Relaxed structures: amorphous SiO2/HfO2 with an oxide layer of 50% B and 50% Ba

Each slab has the added oxide between SiO2 below and HfO2 above. Learned potentials melted, quenched and relaxed it. DFT then relaxed only its middle, for up to 12 steps.

A slab (B4Ba4Hf24O106Si24), relaxed in r2SCAN:
162
Lattice="10.5 0 0 0 10.5 0 0 0 29" pbc="T T F"
O 8.869 8.301 5.2
O 10.175 5.834 5.321
O 6.502 7.397 5.447
O 0.759 0.532 5.457
O 0.396 3.266 5.503
O 6.655 10.052 5.45
O 6.299 2.237 5.586
O 8.28 4 5.601
O 0.887 8.255 5.762
Si 7.415 8.677 5.844
Si 10.03 7.358 5.888
Si 9.808 4.388 5.996
O 5.803 4.938 5.999
Si 6.811 3.659 6.193
Si 0.844 1.93 6.308
Si 6.358 0.833 6.431
Si 0.954 9.727 6.443
Si 6.037 6.415 6.642
O 2.39 1.992 6.871
O 4.859 0.7 7.147
O 2.43 9.941 7.111
O 7.738 0.859 7.33
O 4.779 7.23 7.284
O 10.222 1.77 7.508
O 9.678 7.114 7.451
O 7.6 8.695 7.487
O 10.159 9.803 7.465
Si 3.263 0.778 7.582
O 9.866 4.404 7.61
O 6.827 3.411 7.79
O 7.197 6.24 7.801
Si 9.21 0.554 7.977
Si 8.287 7.394 8.219
O 2.878 5.903 8.352
O 4.265 3.652 8.608
Si 3.914 7.117 8.627
Si 5.796 3.385 9.009
O 1.474 3.981 9.086
Si 10.401 4.115 9.06
O 3.125 0.921 9.168
O 3.069 8.409 9.192
Si 3.007 4.384 9.437
O 8.916 0.349 9.573
O 5.959 1.96 9.764
O 8.67 7.736 9.757
O 9.888 2.801 9.896
O 4.984 6.877 9.862
O 9.733 5.284 9.996
O 6.357 4.493 10.062
O 3.195 2.996 10.649
Si 2.922 1.33 10.743
O 0.827 8.177 10.65
Si 2.42 8.652 10.655
O 3.137 5.334 10.847
Si 9.745 8 10.956
Si 8.538 0.278 11.144
Si 4.241 6.452 11.233
O 2.386 10.166 11.18
Si 5.801 1.604 11.329
Si 10.439 2.486 11.375
O 1.362 1.769 11.545
O 6.987 0.488 11.568
Si 9.42 5.23 11.574
O 4.329 1.068 11.703
Si 6.407 4.514 11.655
O 3.333 7.731 11.728
O 9.191 9.371 11.689
O 9.342 1.447 12.002
O 9.648 6.763 12.036
O 7.936 4.832 12.127
O 6.075 3.003 12.211
O 10.36 3.975 12.171
O 5.367 5.675 12.179
Ba 2.696 3.814 13.154
Ba 0.81 10.245 13.562
O 1.354 6.509 13.983
O 3.648 6.165 14.305
B 2.591 7.044 14.294
O 0.795 2.262 14.477
O 2.677 8.356 14.716
Ba 8.935 3.482 14.806
B 0.219 6.732 14.848
O 10.335 8.051 15.048
O 2.844 1.336 15.197
O 4.57 3.5 15.318
O 8.911 10.462 15.261
O 10.205 5.642 15.426
B 1.664 2.052 15.513
O 6.721 1.069 15.632
Hf 4.845 5.417 15.822
O 6.757 5.456 15.948
Hf 4.757 1.579 15.975
B 7.924 0.524 16.059
Hf 2.813 8.768 16.675
Hf 9.67 9.065 16.685
O 1.438 2.573 16.761
O 4.025 7.116 16.831
O 4.332 10.162 16.811
O 8.022 8.136 16.973
O 8.112 3.245 17.173
O 8.322 0.499 17.398
O 1.193 10.306 17.377
O 1.139 7.879 17.466
O 4.932 4.897 17.815
O 4.715 1.947 17.893
Hf 7.231 4.863 17.872
Ba 0.793 5.252 17.922
O 8.765 5.968 18.54
Hf 1.202 1.907 18.699
Hf 8.215 2.026 18.814
Hf 4.525 7.016 18.841
O 3.249 8.708 18.813
O 5.911 8.665 18.838
Hf 4.759 10.36 18.801
O 10.035 2.986 18.915
Hf 7.864 7.795 18.908
O 9.687 8.656 18.89
O 2.603 3.31 19.114
Hf 1.091 9.28 19.137
Hf 4.527 3.464 19.238
O 6.676 3.444 19.254
O 6.394 6.223 19.402
O 2.786 0.549 19.456
O 10.306 0.513 19.477
O 6.473 0.725 19.476
O 3.052 5.922 19.504
O 1.181 2.067 21.049
O 4.684 2.063 21.048
O 8.189 2.067 21.053
O 1.185 7.318 21.061
O 4.686 7.313 21.058
O 8.192 7.316 21.057
O 4.684 4.787 21.247
O 1.188 10.038 21.249
O 4.689 10.036 21.243
O 8.193 10.038 21.246
O 1.188 4.791 21.257
O 8.189 4.789 21.252
Hf 2.939 0.653 21.529
Hf 6.44 0.654 21.532
Hf 9.94 0.657 21.535
Hf 2.937 5.905 21.544
Hf 6.437 5.904 21.538
Hf 9.938 5.907 21.545
Hf 1.186 3.315 22.639
Hf 4.685 3.315 22.634
Hf 8.187 3.318 22.639
Hf 1.189 8.572 22.644
Hf 4.69 8.569 22.639
Hf 8.191 8.57 22.639
O 2.934 2.022 23
O 6.436 2.022 23.005
O 9.937 2.025 23.009
O 2.939 7.276 23.015
O 6.442 7.274 23.009
O 9.938 7.277 23.019
O 2.938 4.464 23.072
O 6.433 4.464 23.062
O 9.936 4.466 23.071
O 2.942 9.719 23.062
O 6.44 9.716 23.06
O 9.94 9.721 23.067

A slab (B4Ba4Hf24O106Si24), relaxed in r2SCAN:
162
Lattice="10.5 0 0 0 10.5 0 0 0 29" pbc="T T F"
O 4.819 0.511 5.22
O 2.461 5.691 5.384
O 5.513 8.206 5.372
O 2.208 0.648 5.548
O 7.657 6.452 5.525
O 1.726 8.403 5.487
O 7.354 10.024 5.488
O 10.147 10.12 5.46
O 3.628 3.132 5.574
O 5.112 5.533 5.561
O 10.402 6.494 5.754
Si 5.764 9.775 5.816
Si 3.611 1.467 5.897
Si 3.704 4.766 5.987
Si 6.106 6.777 5.964
Si 1.471 6.856 6.022
Si 1.202 9.896 5.967
Si 8.765 9.824 6.305
Si 8.962 6.721 6.496
O 8.879 8.307 6.901
O 5.441 9.821 7.423
O 8.666 0.412 7.495
O 3.866 1.414 7.497
O 8.414 3.063 7.642
O 3.632 4.993 7.607
O 1.766 6.825 7.631
O 6.324 6.992 7.57
O 1.096 9.805 7.571
O 8.94 5.704 7.776
Si 5.03 0.634 8.314
Si 7.987 1.631 8.291
O 6.371 1.542 8.364
Si 3.048 6.274 8.452
Si 8.961 4.293 8.572
O 0.569 1.496 8.722
O 4.09 7.516 8.65
O 0.04 3.918 8.933
Si 5.644 7.252 8.976
Si 0.797 10.425 9.008
O 10.021 9.631 9.633
O 4.54 0.129 9.722
Si 0.883 2.745 9.693
O 8.447 1.623 9.843
O 7.88 4.385 9.825
O 5.713 5.862 9.765
O 2.503 2.818 9.931
O 2.623 5.785 9.948
O 6.389 8.364 9.864
O 5.247 3.382 10.15
O 1.903 10.39 10.178
Si 6.362 4.552 10.415
Si 3.835 2.949 10.89
O 0.083 2.605 11.106
Si 9.773 9.481 11.227
Si 4.609 0.077 11.326
Si 9.087 1.898 11.309
Si 6.849 8.671 11.388
O 8.461 8.588 11.472
Si 2.825 5.631 11.565
O 4.313 1.632 11.763
Si 1.911 10.116 11.804
O 6.1 10.079 11.773
O 9.391 0.409 11.892
O 3.425 4.117 11.914
O 6.353 4.908 12.016
O 0.65 8.993 11.957
O 3.487 9.583 11.952
O 4.111 6.544 12.057
O 8.277 2.762 12.336
O 1.582 5.896 12.486
O 6.431 7.548 12.453
Si 5.577 6.201 12.68
O 1.666 0.79 12.802
Ba 10.186 4.435 13.416
O 5.457 5.921 14.246
Ba 6.514 2.542 14.257
O 7.459 10.477 14.343
Ba 10.341 0.341 14.613
Ba 2.736 7.053 14.776
B 7.146 9.392 14.884
O 9.03 2.726 15.251
O 8.232 4.924 15.39
O 6.942 8.253 15.383
O 1.119 8.694 15.635
O 1.309 4.651 15.729
O 1.412 2.194 15.865
B 8.611 3.727 16.022
Hf 6.554 6.017 15.982
B 1.864 3.444 16.144
O 5.878 4.37 16.61
O 6.386 1.857 16.789
O 5.089 7.163 16.994
O 2.855 3.598 17.115
B 6.355 0.63 17.255
O 10.286 10.469 17.348
O 8.411 3.611 17.396
O 10.322 6.9 17.404
O 7.49 10.297 17.43
O 2.413 6.902 17.473
O 2.42 10.374 17.518
O 5.224 10.36 17.549
O 7.589 6.93 17.56
Hf 1.043 8.666 17.572
Hf 1.087 1.434 17.805
Hf 1.029 5.357 17.782
Hf 6.316 8.539 17.87
O 0.546 3.401 18.077
Hf 6.392 3.461 18.33
Hf 3.798 6.766 18.943
O 4.934 2.192 18.998
Hf 3.441 3.444 19.046
O 4.8 4.942 18.955
Hf 8.968 6.944 18.996
Hf 3.701 10.302 19.022
Hf 8.921 10.449 18.993
O 10.028 8.698 19.122
Hf 9.313 3.397 19.192
O 10.124 5.305 19.339
O 4.862 8.521 19.28
O 10.189 1.491 19.354
O 2.404 1.586 19.44
O 7.664 1.82 19.431
O 2.358 8.687 19.415
O 7.55 4.812 19.5
O 2.3 5.223 19.452
O 7.559 8.671 19.505
O 3.488 3.383 21.137
O 3.484 6.881 21.136
O 3.49 10.396 21.138
O 8.741 3.383 21.155
O 8.736 6.886 21.154
O 8.745 10.393 21.155
O 0.959 3.383 21.341
O 6.215 3.385 21.347
O 0.956 6.882 21.337
O 6.21 6.887 21.341
O 0.961 10.385 21.343
O 6.216 10.388 21.346
Hf 2.076 1.635 21.623
Hf 7.33 1.636 21.64
Hf 2.072 5.133 21.62
Hf 7.326 5.135 21.637
Hf 2.071 8.634 21.619
Hf 7.325 8.636 21.638
Hf 4.735 3.384 22.728
Hf 9.993 3.38 22.738
Hf 4.734 6.884 22.725
Hf 9.99 6.881 22.737
Hf 4.738 10.388 22.726
Hf 9.995 10.383 22.738
O 3.445 1.64 23.098
O 8.699 1.635 23.116
O 3.441 5.136 23.094
O 8.695 5.134 23.111
O 3.442 8.637 23.088
O 8.695 8.636 23.111
O 0.642 1.632 23.158
O 5.885 1.635 23.16
O 0.638 5.132 23.155
O 5.881 5.138 23.155
O 0.638 8.629 23.153
O 5.88 8.635 23.156

A slab (B4Ba4Hf24O106Si24), relaxed in r2SCAN:
162
Lattice="10.5 0 0 0 10.5 0 0 0 29" pbc="T T F"
O 3.032 5.545 5.207
O 1.016 7.548 5.242
O 3.666 2.724 5.284
O 10.329 9.98 5.433
O 8.821 7.913 5.509
O 6.169 8.656 5.632
O 4.324 0.111 5.669
O 1.853 0.997 5.815
O 9.912 2.078 5.929
O 6.963 6.157 5.872
Si 2.386 6.914 5.889
O 3.54 8.05 5.87
Si 10.304 8.427 5.911
Si 3.625 4.202 5.974
Si 3.38 1.358 6.136
Si 7.364 7.682 6.176
Si 4.714 9.126 6.213
Si 0.332 0.782 6.251
O 5.187 4.408 6.341
O 7.902 3.769 6.361
O 10.488 4.592 6.653
Si 6.7 4.818 6.718
Si 9.413 3.357 6.796
O 2.556 3.998 7.197
O 1.871 6.428 7.373
O 10.494 8.426 7.541
Si 1.29 4.928 7.609
O 3.558 1.579 7.743
O 7.48 7.823 7.775
O 4.841 9.188 7.815
O 0.295 0.471 7.854
O 6.757 5.049 8.33
O 9.469 2.91 8.357
Si 10.331 9.633 8.63
O 4.723 3.605 8.957
O 0.83 4.568 9.132
Si 3.999 2.162 9.155
Si 7.699 8.568 9.177
O 8.851 9.706 9.187
Si 5.008 9.739 9.318
Si 9.922 3.834 9.648
Si 6.18 4.121 9.576
O 4.818 0.817 9.679
O 6.537 9.52 9.737
O 0.889 9.188 9.768
O 2.805 2.389 10.24
O 7.045 2.974 10.192
O 7.896 7.357 10.172
O 9.13 5.098 10.307
O 4.235 8.763 10.324
O 5.648 5.18 10.734
O 10.128 2.787 10.877
Si 8.677 6.388 11.177
O 2.455 0.055 11.303
Si 1.438 9.312 11.281
Si 2.812 1.557 11.703
O 2.352 8.016 11.778
O 9.8 7.28 11.897
Si 3.969 8.311 11.854
Ba 6.64 0.964 11.986
Ba 3.126 4.657 12.008
Si 5.999 5.807 12.184
O 4.868 7.005 12.218
O 7.574 6.032 12.323
O 0.233 9.659 12.263
O 4.166 1.944 12.407
Si 0.161 3.008 12.382
O 1.546 2.208 12.526
O 0.563 4.596 12.562
Si 9.599 8.633 12.872
O 4.293 9.428 12.966
O 8.234 9.418 12.96
O 5.556 4.819 13.366
O 9.628 2.696 13.599
B 0.629 5.155 13.86
O 1.704 5.874 14.186
O 10.294 8.054 14.214
B 3.622 9.54 14.209
O 6.005 0.958 14.503
O 3.577 3.637 14.488
O 3.196 0.225 14.635
O 10.16 4.779 14.734
B 9.588 3.53 14.772
Si 4.872 4.552 14.873
O 3.471 8.38 14.92
Hf 4.398 1.774 15.126
O 4.496 6 15.448
Ba 8.22 0.594 15.528
B 10.304 8.245 15.557
O 5.755 3.532 15.736
Hf 2.662 6.796 15.719
O 9.048 3.045 15.87
O 1.015 8.037 16.197
O 9.194 8.635 16.209
O 4.365 1.688 17.122
Ba 5.524 8.43 17.147
O 10.339 4.903 17.631
O 3.898 4.492 17.703
O 2.824 7.035 17.742
O 7.279 2.142 17.845
O 7.055 4.746 17.82
O 3.467 9.805 17.764
O 7.438 10.005 17.751
O 0.261 10.229 17.833
Hf 5.481 3.281 17.927
Hf 8.792 3.658 17.864
Hf 1.781 8.862 18.084
Hf 9.081 8.896 18.257
O 8.031 7.318 18.617
O 0.24 7.715 18.925
O 9.562 2.266 19.032
O 5.262 6.986 19.114
Hf 3.75 0.721 19.209
O 2.118 1.872 19.247
Hf 3.713 5.675 19.206
Hf 7.042 0.715 19.348
Hf 0.117 5.78 19.332
Hf 6.934 5.939 19.439
Hf 0.42 0.97 19.463
O 5.342 1.959 19.493
O 8.843 4.811 19.825
O 1.868 5.006 19.841
O 5.482 9.974 19.785
O 5.375 4.537 19.855
O 1.944 9.82 19.877
O 8.913 10.117 19.886
O 0.154 0.638 21.507
O 3.661 0.64 21.502
O 7.164 0.634 21.511
O 0.15 5.885 21.507
O 3.659 5.885 21.503
O 7.156 5.884 21.507
O 0.154 3.36 21.695
O 3.657 3.363 21.696
O 7.155 3.356 21.696
O 0.158 8.613 21.698
O 3.662 8.615 21.687
O 7.164 8.61 21.698
Hf 1.905 4.481 21.989
Hf 5.408 4.481 21.99
Hf 8.903 4.479 21.989
Hf 1.911 9.732 21.985
Hf 5.415 9.732 21.985
Hf 8.911 9.733 21.996
Hf 0.156 1.896 23.088
Hf 3.658 1.897 23.085
Hf 7.157 1.896 23.091
Hf 0.155 7.147 23.087
Hf 3.658 7.15 23.08
Hf 7.157 7.145 23.089
O 1.913 0.608 23.452
O 5.409 0.609 23.454
O 8.912 0.607 23.468
O 1.906 3.049 23.516
O 5.406 3.05 23.52
O 8.905 3.048 23.516
O 1.906 5.86 23.453
O 5.408 5.859 23.459
O 8.905 5.856 23.459
O 1.912 8.299 23.51
O 5.406 8.3 23.51
O 8.908 8.297 23.523

A slab (B4Ba4Hf24O106Si24), relaxed in r2SCAN:
162
Lattice="10.5 0 0 0 10.5 0 0 0 29" pbc="T T F"
O 9.397 2.346 5.125
O 8.346 4.826 5.132
O 0.727 4.237 5.159
Si 9.644 3.925 5.527
O 1.41 1.772 5.595
O 10.32 10.194 5.616
O 6.551 6.678 5.739
O 3.377 3.662 5.803
Si 10.37 1.303 5.911
Si 1.814 3.294 6.005
O 2.364 9.515 6.12
Si 7.235 5.285 6.249
O 4.699 8.564 6.344
O 6.019 4.172 6.394
Si 0.819 9.331 6.571
O 4.219 6.012 6.664
Si 5.361 7.169 6.731
Si 4.443 4.417 6.787
O 0.429 7.787 6.899
O 9.6 4.135 7.114
Si 3.451 9.07 7.248
O 9.992 1.498 7.493
O 1.483 3.366 7.603
O 6.838 9.99 7.581
O 7.773 5.666 7.758
O 2.749 7.837 8.086
O 0.869 9.965 8.071
Si 0.24 4.218 8.233
Si 1.226 7.245 8.248
O 5.628 1.777 8.309
O 4.112 3.984 8.311
O 0.948 5.666 8.344
O 5.928 7.349 8.259
O 4.053 10.207 8.251
Si 5.609 0.171 8.484
Si 10.428 0.563 8.746
Si 7.274 6.662 8.907
Si 7.655 9.579 8.968
Si 4.903 2.911 9.213
O 9.048 10.3 9.159
O 8.053 8.028 9.29
O 10.225 3.917 9.674
O 0.803 7.654 9.774
O 6.371 10.139 9.873
O 5.921 3.815 10.028
O 0.08 1.455 10.127
O 3.975 2.134 10.248
O 7.484 5.772 10.263
Si 9.827 2.81 10.757
O 8.205 3.022 10.803
Si 7.157 4.263 10.909
Si 0.916 7.204 11.366
O 0.932 5.569 11.598
O 2.22 3.205 11.74
Si 3.607 2.411 11.798
O 2.419 7.676 11.873
O 10.305 3.264 12.222
O 10.236 7.923 12.154
O 3.578 0.911 12.423
Si 1.142 4.203 12.448
O 6.785 4.696 12.423
O 4.619 6.131 12.465
Ba 7.74 7.431 12.529
O 4.677 8.818 12.463
O 4.609 3.367 12.618
Si 3.736 7.48 12.807
O 6.123 0.519 13.053
Si 4.634 10.337 13.135
Si 5.277 4.759 13.184
Ba 0.86 9.877 13.841
O 1.597 4.435 13.959
Si 7.169 0.516 14.341
O 8.598 1.206 14.377
O 3.31 7.465 14.354
O 7.399 9.377 14.436
O 4 10.182 14.584
O 5.337 4.812 14.736
O 0.862 1.539 15.011
O 8.188 7.266 15.077
B 8.359 8.624 15.112
B 1.431 5.114 15.194
O 0.601 6.186 15.241
O 6.221 1.119 15.526
O 9.514 9.092 15.623
Ba 3.239 2.114 15.712
Hf 3.548 8.631 15.969
Hf 9.795 1.601 16.146
O 2.172 4.618 16.222
O 1.95 9.755 16.219
Hf 9.834 7.019 16.531
O 5.422 8.598 16.642
O 9.788 3.421 16.684
B 6.625 1.263 16.84
Ba 5.912 5.959 16.98
O 7.87 1.521 17.257
O 8.417 5.882 17.392
O 2.918 7.805 17.684
O 5.681 1.114 17.814
O 0.188 0.732 17.875
O 0.059 8.276 17.918
O 0.403 5.793 17.992
O 3.066 2.734 18.225
Hf 1.597 9.62 18.239
Hf 2.168 4.552 18.281
Hf 9.379 4.413 18.446
O 3.61 10.287 18.353
Hf 5.512 9.395 18.488
O 3.909 5.457 18.599
O 7.495 9.646 18.648
O 0.653 3.435 19.152
Hf 7.021 1.624 19.543
O 8.68 2.788 19.498
O 5.224 7.783 19.492
Hf 3.867 1.508 19.562
Hf 3.366 7.108 19.632
B 8.496 9.494 19.554
Hf 0.027 1.667 19.675
Hf 0.052 7.077 19.729
O 5.499 2.784 19.789
O 1.747 8.356 19.912
O 1.831 0.652 20.003
O 9.047 8.382 20.004
O 8.9 0.258 20.104
O 9.215 5.539 20.118
O 1.855 5.687 20.116
O 5.474 0.212 20.166
O 0.165 1.534 21.777
O 3.671 1.53 21.774
O 7.171 1.532 21.775
O 0.163 6.786 21.789
O 3.67 6.782 21.786
O 7.171 6.784 21.788
O 0.173 4.259 21.982
O 3.673 4.257 21.978
O 7.174 4.257 21.98
O 0.171 9.506 21.975
O 3.672 9.504 21.972
O 7.173 9.504 21.975
Hf 1.922 0.12 22.258
Hf 5.424 0.119 22.258
Hf 8.921 0.122 22.26
Hf 1.922 5.372 22.272
Hf 5.424 5.371 22.271
Hf 8.922 5.375 22.275
Hf 0.172 2.783 23.364
Hf 3.673 2.782 23.36
Hf 7.173 2.781 23.363
Hf 0.171 8.039 23.37
Hf 3.672 8.037 23.367
Hf 7.172 8.037 23.369
O 1.921 1.489 23.728
O 5.422 1.488 23.73
O 8.92 1.489 23.735
O 1.919 6.743 23.742
O 5.421 6.742 23.743
O 8.919 6.743 23.75
O 1.926 3.929 23.794
O 5.423 3.928 23.793
O 8.924 3.93 23.796
O 1.923 9.184 23.789
O 5.421 9.184 23.789
O 8.922 9.186 23.792

A slab (B4Ba4Hf24O106Si24), relaxed in r2SCAN:
162
Lattice="10.5 0 0 0 10.5 0 0 0 29" pbc="T T F"
O 9.19 0.723 5.108
O 6.332 1.3 5.087
O 3.861 0.31 5.251
O 1.359 10.039 5.334
O 3.289 8.157 5.514
O 3.444 5.372 5.667
Si 7.74 1.018 5.862
Si 4.929 1.329 5.941
Si 2.856 9.693 5.897
Si 10.483 0.13 5.979
O 4.402 2.863 6.021
Si 3.821 6.833 6.293
O 5.456 6.79 6.311
Si 3.469 4.04 6.617
O 7.414 4.981 6.58
O 7.447 10.14 6.644
O 1.947 3.514 6.666
O 8.003 7.577 6.676
O 0.426 1.409 6.849
O 7.867 2.301 6.848
O 9.841 3.925 6.814
O 9.927 9.384 6.853
Si 6.879 6.454 7.005
Si 0.567 2.962 7.241
Si 8.284 3.799 7.276
Si 8.409 9.022 7.282
O 5.157 0.792 7.475
O 3.045 9.826 7.527
O 3.082 6.84 7.772
O 3.98 4.497 8.122
O 5.314 8.679 8.295
Si 4.472 10.071 8.3
O 6.716 6.516 8.624
O 0.556 2.949 8.859
O 8.104 3.951 8.868
O 8.279 9.181 8.873
Si 3.471 5.878 9.004
Si 5.826 7.633 9.431
O 5.709 2.744 9.72
O 4.408 0.253 9.76
O 7.558 1.025 9.926
O 3.077 2.523 9.89
Si 7.329 2.748 9.925
O 4.618 6.647 9.933
Si 1.462 2.24 10.04
O 2.155 5.96 9.995
O 1.315 0.604 10.064
Si 7.702 9.894 10.142
Si 4.484 1.819 10.299
O 2.243 8.623 10.499
O 6.481 8.733 10.523
Si 1.644 7.177 10.993
O 0.011 7.413 11.14
Si 1.814 10.045 11.196
O 8.776 9.65 11.295
O 0.953 2.825 11.415
O 7.718 3.218 11.408
O 4.758 1.611 11.894
Si 9.856 8.632 12.062
O 2.927 0.145 12.159
O 0.61 9.682 12.235
O 2.216 6.911 12.49
B 4.11 0.626 12.677
Si 0.733 3.2 12.985
Si 8.207 3.289 12.969
O 9.722 3.831 12.991
O 1.745 4.453 13.252
O 9.162 8.367 13.443
Ba 7.103 10.079 13.426
O 4.653 0.128 13.779
O 8.045 1.895 13.807
Si 1.929 5.953 13.765
O 0.95 2.025 13.995
O 7.348 4.235 13.984
O 3.273 6.006 14.718
O 0.708 6.453 14.693
Ba 0.221 10.413 14.921
Ba 6.284 6.302 15.001
Hf 7.591 2.956 15.707
O 6.978 8.934 15.681
B 3.293 5.303 15.927
O 5.837 2.386 16.248
O 9.222 1.697 16.312
O 4.512 4.894 16.31
Ba 4.641 0.039 16.386
O 8.897 7.158 16.392
O 9.59 3.973 16.532
Hf 0.055 6.056 16.503
O 2.104 10.114 16.547
O 2.125 5.089 16.653
O 7.149 4.66 16.768
B 9.988 2.647 16.878
Si 7.839 8.334 16.908
O 0.682 7.502 17.825
O 6.819 7.497 17.846
O 8.503 9.49 17.815
O 0.364 2.443 17.935
Hf 5.478 3.946 17.863
O 3.637 2.762 18.129
O 7.348 2.66 18.245
O 3.57 8.218 18.16
Hf 1.846 9.23 18.216
O 0.14 5.082 18.427
Hf 2.168 4.234 18.631
Hf 8.589 4.301 18.691
O 4.025 5.209 18.826
O 0.02 9.957 18.945
B 9.12 9.624 19.116
O 5.367 0.483 19.203
O 6.724 5.082 19.199
O 2.177 0.428 19.431
Hf 0.211 1.365 19.707
Hf 3.77 1.601 19.749
Hf 0.262 6.747 19.742
Hf 3.634 7.007 19.699
Hf 7.174 6.972 19.716
O 8.697 0.366 19.817
Hf 6.995 1.475 19.763
O 1.947 5.676 20.02
O 8.922 5.867 19.966
O 8.922 8.391 19.985
O 1.88 2.871 20.176
O 5.44 2.872 20.213
O 9.075 2.954 20.151
O 1.875 8.166 20.215
O 5.422 7.837 20.267
O 0.181 1.749 21.849
O 7.18 1.749 21.85
O 3.678 1.75 21.851
O 0.182 7 21.853
O 3.679 6.999 21.854
O 7.177 7.001 21.854
O 0.179 4.271 22.042
O 3.679 4.271 22.047
O 7.18 4.271 22.045
O 0.179 9.521 22.044
O 3.682 9.524 22.043
O 7.178 9.521 22.047
Hf 1.929 3.153 22.335
Hf 5.429 3.154 22.335
Hf 8.929 3.153 22.334
Hf 1.93 8.404 22.337
Hf 5.428 8.402 22.34
Hf 8.929 8.403 22.339
Hf 0.18 0.488 23.431
Hf 3.681 0.488 23.432
Hf 7.18 0.487 23.433
Hf 0.18 5.737 23.432
Hf 3.679 5.737 23.435
Hf 7.179 5.737 23.433
O 1.928 1.777 23.807
O 5.43 1.771 23.802
O 8.929 1.773 23.803
O 1.929 7.028 23.81
O 5.426 7.023 23.81
O 8.93 7.024 23.807
O 1.927 4.586 23.861
O 5.43 4.582 23.864
O 8.93 4.584 23.862
O 1.931 9.838 23.86
O 5.429 9.831 23.869
O 8.93 9.834 23.865

A slab (B4Ba4Hf24O106Si24), relaxed in r2SCAN:
162
Lattice="10.5 0 0 0 10.5 0 0 0 29" pbc="T T F"
O 3.067 4.83 5.158
O 4.667 7.1 5.226
O 5.625 4.54 5.278
O 2.52 8.545 5.353
O 5.421 1.825 5.539
O 1.335 2.779 5.568
O 0.708 10.421 5.61
Si 4.436 5.567 5.672
O 0.04 7.7 5.688
O 4.965 9.688 5.671
O 9.241 5.176 5.798
O 7.597 3.036 6.037
Si 4.02 8.399 5.962
O 3.071 0.876 6.059
Si 5.995 3.208 6.143
Si 1.106 8.886 6.071
Si 1.522 1.25 6.173
Si 2.011 4.146 6.2
Si 4.64 0.647 6.304
Si 10.241 6.297 6.466
O 1.077 5.396 6.654
Si 8.636 4.002 6.768
O 4.352 5.691 7.293
O 9.753 3.099 7.509
O 2.792 3.655 7.553
O 3.855 8.33 7.592
O 1.115 1.322 7.718
O 5.402 3.393 7.667
O 1.316 8.785 7.697
O 5.012 0.699 7.889
O 7.817 4.798 7.924
O 9.558 6.74 7.885
Si 4.153 4.334 8.152
Si 10.461 2.067 8.527
Si 2.661 8.774 8.614
Si 8.626 5.834 8.854
O 3.054 10.228 9.215
Si 4.597 0.211 9.353
O 9.375 1.425 9.543
O 0.879 3.042 9.467
O 3.924 4.704 9.675
O 7.544 6.691 9.74
O 5.581 9.536 9.939
O 2.559 7.87 9.968
O 9.505 5.485 10.224
O 4.583 1.554 10.269
Si 1.14 3.093 11.026
Si 8.561 6.585 11.047
Si 9.053 1.667 11.161
Si 3.401 4.886 11.191
O 9.172 8.074 11.222
O 1.802 4.525 11.408
Si 5.744 8.81 11.416
O 2.243 1.976 11.542
Si 3.876 2.131 11.585
Si 2.913 7.832 11.605
O 7.7 2.193 11.723
O 9.484 0.195 11.814
O 10.285 2.64 11.787
O 3.611 6.333 11.783
O 4.213 3.681 11.931
O 6.102 7.271 11.856
O 4.18 8.902 11.917
O 7.089 9.569 11.994
Si 8.693 9.323 12.132
O 8.153 5.994 12.507
O 1.726 7.953 12.631
O 4.464 1.364 12.848
Si 6.697 6.486 13.183
O 9.216 8.937 13.637
B 4.41 0.301 13.697
O 5.967 5.318 13.94
Ba 0.639 1.133 14.029
Ba 6.785 2.811 14.028
O 5.666 0.003 14.175
O 3.249 10.335 14.212
O 7.014 7.658 14.306
Ba 0.802 6.296 14.42
Si 8.386 8.309 14.898
O 0.38 3.659 15.163
B 5.519 0.068 15.568
O 7.986 9.708 15.686
O 9.213 7.258 15.76
O 9.129 2.237 16.028
O 5.544 1.297 16.122
O 1.764 0.811 16.245
B 10.237 3.062 16.169
O 5.067 9.428 16.181
Hf 3.023 9.788 16.155
O 2.413 7.929 16.373
Ba 5.389 6.736 16.634
B 7.573 9.583 16.968
O 0.186 3.048 17.552
O 7.406 8.371 17.556
O 7.359 0.169 17.784
O 7.385 5.617 17.808
O 0.13 5.713 17.821
O 3.347 5.695 17.83
O 3.573 0.216 17.937
O 3.59 2.825 17.859
O 7.03 2.801 17.953
O 0.072 8.243 17.972
O 0.004 0.551 18.113
Hf 1.757 6.947 18.135
Hf 8.931 6.945 18.13
Hf 1.848 1.68 18.174
Hf 5.283 1.788 18.192
Hf 8.851 1.822 18.151
O 5.337 8.491 19.289
Hf 0.134 4.405 19.426
Hf 3.622 4.434 19.388
Hf 7.032 4.431 19.396
O 2.104 8.475 19.4
O 8.951 3.254 19.539
Hf 7.095 9.472 19.545
Hf 0.061 9.612 19.454
O 1.79 3.247 19.566
O 5.298 3.231 19.628
Hf 3.746 9.57 19.587
O 8.787 8.404 19.688
O 5.427 0.523 19.85
O 1.872 0.502 19.896
O 8.743 0.489 19.903
O 5.363 5.66 19.896
O 1.788 5.799 19.914
O 8.929 5.781 19.883
O 0.108 4.614 21.563
O 3.605 4.612 21.565
O 7.105 4.613 21.563
O 0.107 9.864 21.561
O 3.605 9.862 21.563
O 7.107 9.863 21.56
O 0.108 1.891 21.756
O 3.607 1.89 21.757
O 7.106 1.89 21.756
O 0.107 7.14 21.757
O 3.607 7.139 21.76
O 7.108 7.139 21.756
Hf 1.856 0.777 22.047
Hf 5.356 0.777 22.045
Hf 8.857 0.777 22.045
Hf 1.856 6.026 22.049
Hf 5.357 6.026 22.048
Hf 8.857 6.026 22.047
Hf 0.108 3.362 23.146
Hf 3.607 3.361 23.147
Hf 7.107 3.362 23.146
Hf 0.107 8.613 23.146
Hf 3.608 8.612 23.147
Hf 7.108 8.612 23.144
O 1.854 4.657 23.523
O 5.356 4.658 23.522
O 8.857 4.655 23.519
O 1.855 9.907 23.52
O 5.358 9.908 23.519
O 8.855 9.906 23.517
O 1.858 2.215 23.571
O 5.357 2.216 23.571
O 8.856 2.215 23.57
O 1.857 7.466 23.572
O 5.358 7.467 23.57
O 8.857 7.465 23.571
